Relaxed surfaces of CaSnF6 (Fm-3m)

Miller indices refer to the conventional cell with roughly a = 8.4 Å. A slab's termination, or an adsorbate's site, needn't be the most stable one. Unless it was free, the lattice is the bulk crystal's, which may come from another functional.

A (100) slab (3 Ca, 18 F and 3 Sn atoms), relaxed in r2SCAN+rVV10:
24
Lattice="5.9405 0 0 0 5.9405 0 0 0 27.355" pbc="T T F"
F 0 0 7.525
Sn 0 0 9.432
F 1.406 1.406 9.495
F 4.534 1.406 9.495
Ca 2.97 2.97 9.548
F 1.406 4.534 9.495
F 4.534 4.534 9.495
F 0 0 11.411
F 2.97 2.97 11.718
Ca 0 0 13.677
F 1.582 1.582 13.677
F 4.359 1.582 13.677
Sn 2.97 2.97 13.677
F 1.582 4.359 13.677
F 4.359 4.359 13.677
F 2.97 2.97 15.637
F 0 0 15.943
Ca 2.97 2.97 17.807
Sn 0 0 17.923
F 1.406 1.406 17.86
F 4.534 1.406 17.86
F 1.406 4.534 17.86
F 4.534 4.534 17.86
F 0 0 19.83

A (111) slab (6 Ca, 36 F and 6 Sn atoms), relaxed in r2SCAN+rVV10 with the first 18 atoms held:
48
Lattice="5.9405 0 0 0 10.2892 0 0 0 29.5712" pbc="T T F"
Ca 0 3.43 12.36
Ca 2.97 8.574 12.36
F 0 1.606 13.65
F 1.579 4.342 13.65
F 4.361 4.342 13.65
F 2.97 6.751 13.65
F 1.391 9.486 13.65
F 4.55 9.486 13.65
Sn 0 0 14.786
Sn 2.97 5.145 14.786
F 1.391 0.803 15.921
F 4.55 0.803 15.921
F 2.97 3.539 15.921
F 1.579 5.948 15.921
F 4.361 5.948 15.921
F 0 8.683 15.921
Ca 2.97 1.715 17.211
Ca 0 6.859 17.211
F 1.596 0.825 8.719
F 4.344 0.825 8.719
Ca 0 9.637 8.691
F 2.97 3.286 8.854
F 1.256 7.661 8.955
F 4.685 7.661 8.955
Sn 2.97 1.7 9.901
Sn 0 7.043 10.377
F 0 5.089 10.464
F 0 9.059 10.789
F 2.97 10.25 10.863
F 1.55 2.329 11.122
F 4.39 2.329 11.122
F 1.487 7.019 11.625
F 4.453 7.019 11.625
F 1.487 3.271 17.946
F 4.453 3.271 17.946
F 1.55 7.96 18.449
F 4.39 7.96 18.449
F 2.97 0.039 18.708
F 0 1.23 18.783
F 0 5.2 19.107
Sn 0 3.246 19.194
Sn 2.97 8.589 19.67
F 1.256 2.628 20.616
F 4.685 2.628 20.616
F 2.97 7.003 20.717
Ca 0 0.652 20.88
F 1.596 9.464 20.853
F 4.344 9.464 20.853

A (100) slab (5 Ca, 30 F and 5 Sn atoms), relaxed in r2SCAN+rVV10 with the first 10 atoms held:
40
Lattice="5.9405 0 0 0 5.9405 0 0 0 35.7561" pbc="T T F"
F 2.97 2.97 15.644
F 0 0 15.911
Sn 0 0 17.878
F 1.391 1.391 17.878
F 4.55 1.391 17.878
Ca 2.97 2.97 17.878
F 1.391 4.55 17.878
F 4.55 4.55 17.878
F 0 0 19.845
F 2.97 2.97 20.112
F 0 0 7.5
Sn 0 0 9.405
F 1.406 1.406 9.476
F 4.534 1.406 9.476
F 1.406 4.534 9.476
F 4.534 4.534 9.476
Ca 2.97 2.97 9.555
F 0 0 11.386
F 2.97 2.97 11.725
Ca 0 0 13.64
F 1.581 1.581 13.676
F 4.36 1.581 13.676
Sn 2.97 2.97 13.689
F 1.581 4.36 13.676
F 4.36 4.36 13.676
Ca 0 0 22.116
F 1.581 1.581 22.08
F 4.36 1.581 22.08
Sn 2.97 2.97 22.067
F 1.581 4.36 22.08
F 4.36 4.36 22.08
F 2.97 2.97 24.031
F 0 0 24.37
Ca 2.97 2.97 26.201
F 1.406 1.406 26.28
F 4.534 1.406 26.28
F 1.406 4.534 26.28
F 4.534 4.534 26.28
Sn 0 0 26.351
F 0 0 28.256
